Relaxed point defects in ZnSc3Ru2N (Fd-3m)

Each is one defect in a periodic cell, named by the atoms that it adds and removes. Nearby atoms may have rearranged, and its site needn't be the most stable one. Unless it was free, the lattice is the bulk crystal's, which may come from another functional.

One interstitial He atom (HeN8Ru16Sc24Zn8, net moment 1 μB), relaxed in r2SCAN with the lattice free:
57
Lattice="-5.9712 0 5.9712 5.9712 0 5.9712 0 11.9395 0" pbc="T T T"
Ru 0.539 2.399 0.575
Sc 1.468 5.16 1.504
Sc -0.814 7.44 1.504
Sc 1.468 9.721 1.504
Sc -1.522 10.427 2.207
Ru 0.539 0.542 2.432
Ru 2.397 2.399 2.432
Zn -0.024 2.97 2.996
N 2.957 5.949 2.993
N -0.021 8.931 2.993
Zn 2.96 11.91 2.996
Ru -2.447 3.529 3.56
Ru -0.589 5.388 3.561
Ru 3.525 9.492 3.561
Sc 1.468 7.44 3.786
Sc -1.518 0.769 4.489
Sc 4.454 2.171 4.489
Sc 2.171 4.454 4.493
Sc 4.454 6.735 4.489
Sc -1.518 8.146 4.489
Sc -3.8 10.427 4.485
Sc 0.764 10.427 4.493
Sc 1.468 1.47 5.11
Sc -4.503 7.44 5.192
Ru -0.588 3.529 5.418
Ru -2.446 5.388 5.418
Ru 5.382 9.492 5.418
Ru 3.524 11.351 5.418
N 2.947 2.947 5.996
Zn -3.011 2.97 5.982
N 5.95 5.949 5.985
Zn -0.027 5.954 5.979
N -3.014 8.931 5.985
Zn 2.963 8.927 5.979
N -0.011 11.934 5.996
Zn 5.947 11.91 5.982
Ru -3.575 0.542 6.546
Ru 2.397 6.51 6.546
Ru 0.539 8.37 6.546
Sc 4.449 4.454 6.771
Sc -1.513 10.427 6.771
Sc -0.896 1.47 7.475
He 1.468 1.47 7.475
Sc 3.832 1.47 7.475
Sc 1.468 3.836 7.475
Sc -2.221 7.44 7.475
Sc 1.468 11.045 7.475
Sc -1.513 4.454 8.178
Ru 0.539 6.51 8.404
Ru 2.397 8.37 8.404
N -0.011 2.947 8.953
Zn 2.963 5.954 8.97
Zn -0.027 8.927 8.97
N 2.947 11.934 8.953
Ru -0.588 11.351 9.531
Sc 1.468 1.47 9.839
Sc 0.764 4.454 10.456
